Relaxed point defects in CaBe2As2 (P-3m1)

Each is one defect in a periodic cell, named by the atoms that it adds and removes. Nearby atoms may have rearranged, and its site needn't be the most stable one. Unless it was free, the lattice is the bulk crystal's, which may come from another functional.

One As vacancy (As19Be20Ca10, charge +3), loosely relaxed in r2SCAN+rVV10:
49
Lattice="-5.7948 -3.3456 -6.7658 -9.6579 3.3456 0 3.8632 6.6912 -6.7658" pbc="T T T"
As -3.849 2.223 -11.656
As -9.667 5.578 -11.672
As -5.771 5.604 -11.671
Be -7.727 4.436 -11.002
Be -11.603 4.454 -10.966
Be -4.3 4.205 -10.846
Be -9.211 7.551 -10.839
Be -11.57 2.216 -9.331
Be -7.702 2.222 -9.34
Be -3.819 2.19 -9.308
Be -9.652 5.535 -9.325
Be -5.808 5.599 -9.321
Be -1.926 5.564 -9.083
As -9.655 1.11 -8.692
As -5.772 1.107 -8.656
As -11.564 4.448 -8.67
As -7.71 4.457 -8.702
As -3.827 4.474 -8.729
As -0.025 4.475 -8.731
As -5.812 7.797 -8.663
Ca -11.587 0.014 -6.801
Ca -3.798 0.02 -6.845
Ca -7.778 0.053 -6.849
Ca -1.924 3.317 -6.755
Ca -9.649 3.354 -6.803
Ca -5.793 3.361 -6.786
Ca -7.749 6.667 -6.773
Ca -3.888 6.679 -6.752
Ca 0.034 6.707 -6.759
As -11.587 2.249 -4.885
As -7.75 2.249 -4.888
As -3.87 2.228 -4.886
As -0.023 2.227 -4.878
As -5.817 5.593 -4.886
As -1.937 5.571 -4.902
Be -9.642 1.114 -4.185
Be -1.939 1.127 -4.171
Be -0.058 4.438 -4.219
Be -7.759 4.507 -4.229
Be -3.893 4.508 -4.238
Be -5.813 1.648 -4.061
Be 0.032 2.234 -2.558
Be -7.762 2.221 -2.536
Be -3.804 2.227 -2.541
Be -11.564 2.275 -2.545
As -5.794 1.069 -1.956
As -1.906 1.13 -1.866
As -7.727 4.449 -1.891
Ca -9.66 3.297 -0.065

One As vacancy (As19Be20Ca10, charge -3), loosely relaxed in r2SCAN+rVV10:
49
Lattice="-5.7948 -3.3456 -6.7658 -9.6579 3.3456 0 3.8632 6.6912 -6.7658" pbc="T T T"
Ca -1.936 3.411 -13.304
As -3.932 2.176 -11.598
As -9.661 5.511 -11.594
As -5.87 5.583 -11.595
Be -3.846 4.484 -11.069
Be -7.769 4.45 -10.952
Be -0.07 4.463 -11.047
Be -11.629 4.455 -10.945
Be -5.753 5.534 -9.261
Be -9.612 5.589 -9.258
Be -11.579 2.238 -9.234
Be -7.71 2.212 -9.245
Be -3.9 2.232 -9.246
As -3.856 4.434 -8.701
As 0.045 4.437 -8.685
As -9.636 1.125 -8.588
As -5.821 1.066 -8.585
As -7.72 4.43 -8.61
As -11.616 4.451 -8.598
As -5.735 7.816 -8.604
Ca -5.77 3.335 -6.753
Ca -1.925 3.415 -6.819
Ca -7.711 6.693 -6.78
Ca -3.805 6.665 -6.814
Ca -0.028 6.678 -6.811
Ca -11.624 -0.001 -6.741
Ca -9.656 3.345 -6.71
Ca -7.68 -0.034 -6.536
Ca -3.934 -0.035 -6.528
As -11.547 2.229 -4.821
As -7.723 2.304 -4.826
As -3.809 2.304 -4.835
As -0.01 2.253 -4.843
As -5.79 5.577 -4.829
As -1.916 5.586 -4.82
Be -5.815 -1.106 -4.594
Be -5.798 1.084 -4.296
Be -9.642 1.148 -4.181
Be -1.934 1.125 -4.188
Be -0.024 4.436 -4.167
Be -7.757 4.49 -4.182
Be -3.843 4.487 -4.165
Be -11.553 2.169 -2.475
Be -0.002 2.223 -2.491
Be -7.649 2.266 -2.478
Be -3.875 2.253 -2.482
As -5.771 1.149 -1.923
As -1.909 1.112 -1.844
As -7.75 4.494 -1.828

One interstitial Ca atom (As20Be20Ca11, charge +2), relaxed in r2SCAN+rVV10:
51
Lattice="-5.7948 -3.3456 -6.7658 -9.6579 3.3456 0 3.8632 6.6912 -6.7658" pbc="T T T"
As -5.87 5.635 -11.662
As -3.937 2.196 -11.634
As -9.595 5.547 -11.642
Be -11.609 4.228 -11.057
Be -7.703 4.416 -10.969
Be -4.069 4.582 -11.047
Ca -1.926 3.345 -10.154
Be -11.572 2.145 -9.348
Be -4.044 2.093 -9.253
Be -7.727 2.197 -9.338
Be -9.442 5.453 -9.257
Be -5.807 5.618 -9.338
Be -1.9 5.807 -9.252
As -9.646 1.111 -8.675
As -11.572 4.372 -8.676
As -3.916 4.485 -8.663
As 0.082 4.494 -8.672
As -5.78 7.804 -8.652
As -5.854 1.047 -8.639
As -7.641 4.401 -8.645
Ca -7.763 0.009 -6.771
Ca -3.861 -0.003 -6.77
Ca -11.592 0.06 -6.798
Ca -9.607 3.336 -6.769
Ca -7.709 6.66 -6.768
Ca -3.856 6.691 -6.771
Ca -0.013 6.718 -6.772
Ca -5.788 3.282 -6.743
Ca -1.917 3.339 -6.71
As -5.804 -1.029 -4.865
As -7.729 2.233 -4.867
As -3.853 2.229 -4.874
As -0.001 2.227 -4.886
As -11.52 2.295 -4.901
As -5.798 5.486 -4.911
As -1.935 5.576 -4.887
Be -3.674 -2.094 -4.286
Be -9.647 1.147 -4.201
Be -5.803 1.198 -4.193
Be -1.935 1.151 -4.212
Be -7.764 4.446 -4.219
Be -3.856 4.446 -4.223
Be -0.072 4.418 -4.205
Be -7.722 2.242 -2.552
Be -3.816 2.242 -2.555
Be 0.013 2.191 -2.563
Be -11.507 2.269 -2.57
As -1.922 1.114 -1.89
As -5.782 1.201 -1.864
As -7.727 4.459 -1.901
Ca -9.657 3.351 -0.065

As in place of one Be atom (As21Be19Ca10, charge +3), loosely relaxed in r2SCAN+rVV10:
50
Lattice="-5.7948 -3.3456 -6.7658 -9.6579 3.3456 0 3.8632 6.6912 -6.7658" pbc="T T T"
As -3.873 2.211 -11.653
As -9.655 5.568 -11.658
As -5.815 5.589 -11.666
Be -3.998 4.398 -11.072
Be -9.542 7.754 -11.076
Be -7.738 4.447 -11.012
Be -11.602 4.463 -10.987
Be -3.791 2.123 -9.366
Be -9.661 5.467 -9.37
Be -5.846 5.617 -9.39
Be -11.558 2.196 -9.302
Be -7.684 2.208 -9.336
As -1.922 5.57 -9.185
As -9.641 1.092 -8.672
As -11.564 4.43 -8.664
As -7.708 4.448 -8.675
As -3.971 4.365 -8.684
As 0.119 4.403 -8.681
As -5.762 1.149 -8.642
As -5.828 7.781 -8.647
Ca -7.751 0.041 -6.775
Ca -3.825 0.022 -6.781
Ca -9.648 3.35 -6.782
Ca -5.783 9.99 -6.762
Ca -11.576 0.059 -6.709
Ca -5.839 3.347 -6.675
Ca -1.914 3.295 -6.725
Ca -7.698 6.635 -6.677
Ca -3.911 6.692 -6.717
Ca 0.032 6.705 -6.732
As -3.859 2.248 -4.882
As -11.571 2.268 -4.875
As -7.771 2.254 -4.859
As -1.931 5.575 -4.918
As -5.799 -1.1 -4.792
As -0.016 2.227 -4.847
As -5.798 5.579 -4.841
Be -5.818 1.253 -4.299
Be -9.672 1.114 -4.214
Be -1.944 1.137 -4.199
Be -7.756 4.48 -4.191
Be -3.871 4.478 -4.233
Be -0.035 4.455 -4.23
Be -7.821 2.246 -2.578
Be -11.491 2.334 -2.602
Be -3.719 2.257 -2.599
Be 0.052 2.23 -2.544
As -1.893 1.138 -1.859
As -5.787 1.24 -1.912
As -7.704 4.439 -1.856

As in place of one Be atom (As21Be19Ca10, charge +1), loosely relaxed in r2SCAN+rVV10:
50
Lattice="-5.7948 -3.3456 -6.7658 -9.6579 3.3456 0 3.8632 6.6912 -6.7658" pbc="T T T"
As -3.874 2.211 -11.656
As -9.645 5.562 -11.665
As -5.812 5.587 -11.656
Be -7.73 4.448 -10.999
Be -3.965 4.403 -11.027
Be -11.596 4.468 -10.988
Be -9.579 7.759 -11.035
Be -9.642 5.485 -9.358
Be -3.864 2.126 -9.349
Be -11.568 2.221 -9.309
Be -7.688 2.235 -9.325
Be -5.838 5.578 -9.349
As -1.913 5.586 -9.218
As -9.63 1.137 -8.664
As -5.809 1.084 -8.659
As -4.052 4.311 -8.65
As 0.201 4.317 -8.651
As -11.583 4.447 -8.671
As -7.701 4.447 -8.672
As -5.772 7.789 -8.652
Ca -7.747 0.006 -6.773
Ca -3.856 0.021 -6.772
Ca -1.926 3.317 -6.756
Ca -9.652 3.356 -6.781
Ca -3.871 6.678 -6.76
Ca 0.022 6.696 -6.758
Ca -5.794 10.023 -6.773
Ca -11.561 0.092 -6.726
Ca -5.842 3.308 -6.71
Ca -7.666 6.64 -6.713
As -5.792 -1.113 -4.926
As -7.756 2.245 -4.861
As -0.007 2.235 -4.869
As -11.573 2.262 -4.867
As -3.856 2.254 -4.876
As -5.78 5.576 -4.859
As -1.926 5.577 -4.901
Be -5.809 1.226 -4.251
Be -9.668 1.121 -4.208
Be -1.943 1.134 -4.203
Be -0.024 4.448 -4.224
Be -7.742 4.483 -4.198
Be -3.86 4.48 -4.22
Be -11.507 2.239 -2.561
Be -7.766 2.293 -2.556
Be -3.778 2.292 -2.563
Be 0.011 2.229 -2.54
As -1.918 1.105 -1.886
As -5.779 1.357 -1.871
As -7.725 4.486 -1.886
